Relaxed point defects in Ba2NiUO6 (Fm-3m)

Each is one defect in a periodic cell, named by the atoms that it adds and removes. Nearby atoms may have rearranged, and its site needn't be the most stable one. Unless it was free, the lattice is the bulk crystal's, which may come from another functional.

One interstitial H atom (Ba16HNi8O48U8, net moment 1 μB), relaxed in r2SCAN with the lattice free:
81
Lattice="8.3443 8.333 -0.0309 0 -8.302 -8.3405 -8.3443 8.3329 -0.0309" pbc="T T T"
O -2.086 -4.185 -8.303
O 4.174 2.093 -8.334
O 2.09 4.147 -8.334
Ni 4.174 4.092 -8.223
O -4.17 4.195 -6.401
O 0.015 -4.154 -6.287
Ba -2.089 -2.071 -6.29
Ba 2.097 -2.074 -6.296
O -4.17 -0.038 -6.344
O -0.019 0.033 -6.311
O 4.174 -0.006 -6.301
Ba -6.231 2.122 -6.319
Ba -2.11 2.122 -6.319
Ba 2.068 2.087 -6.288
Ba 6.28 2.087 -6.288
O -0.011 4.179 -6.318
O 4.174 4.197 -6.263
Ba -2.093 6.259 -6.327
Ba 2.093 6.262 -6.321
O 0.023 8.366 -6.342
U -4.17 4.206 -4.281
U 0.03 8.361 -4.259
O 2.105 8.356 -4.253
Ni 0.012 -4.151 -4.194
O -0.028 -2.056 -4.217
Ni -4.17 0.024 -4.204
O -2.101 0.023 -4.222
U -0.027 0.028 -4.228
O 2.059 0.019 -4.212
Ni 4.174 0.008 -4.212
O -4.17 2.094 -4.185
O -0.015 2.102 -4.212
O 4.174 2.092 -4.217
O -6.279 4.205 -4.221
O -2.062 4.205 -4.221
Ni -0.008 4.182 -4.225
O 2.089 4.171 -4.201
U 4.174 4.173 -4.188
O 6.26 4.171 -4.201
O -4.17 6.3 -4.213
O 0.032 6.277 -4.248
O 4.174 6.258 -4.193
O -2.055 8.351 -4.243
O 0.019 10.435 -4.243
Ba -6.387 6.312 -2.208
Ba -1.953 6.312 -2.208
O 0.029 8.338 -2.162
O -4.17 8.354 -2.156
Ba 2.091 10.427 -2.167
O 0.031 12.514 -2.151
O -0.025 0.005 -2.131
Ba -2.087 2.094 -2.136
Ba 2.084 2.091 -2.119
O 4.174 4.15 -2.112
O -0.027 4.181 -2.12
Ba 2.09 6.255 -2.129
Ba 6.259 6.255 -2.129
O 4.174 8.364 -2.131
Ba -2.08 10.424 -2.15
O -4.17 4.258 -1.957
H -4.17 5.13 -1.489
O -4.17 6.176 -0.163
O 2.07 4.164 -0.063
O 4.174 6.247 -0.082
O -6.248 8.312 -0.085
U -4.17 8.303 -0.089
O -2.093 8.312 -0.085
Ni 0.003 8.33 -0.056
O -4.17 10.387 -0.065
O -0.01 10.406 -0.073
O -2.066 12.497 -0.094
U 0.011 12.489 -0.061
O 0.018 14.577 -0.073
Ni 0.001 -0.003 -0.025
O 0.014 2.073 -0.042
U -0.007 4.156 -0.03
Ni 4.174 4.156 -0.049
O -0.014 6.244 -0.042
O 2.087 8.324 -0.045
U 4.174 8.32 -0.044
O 6.261 8.324 -0.045
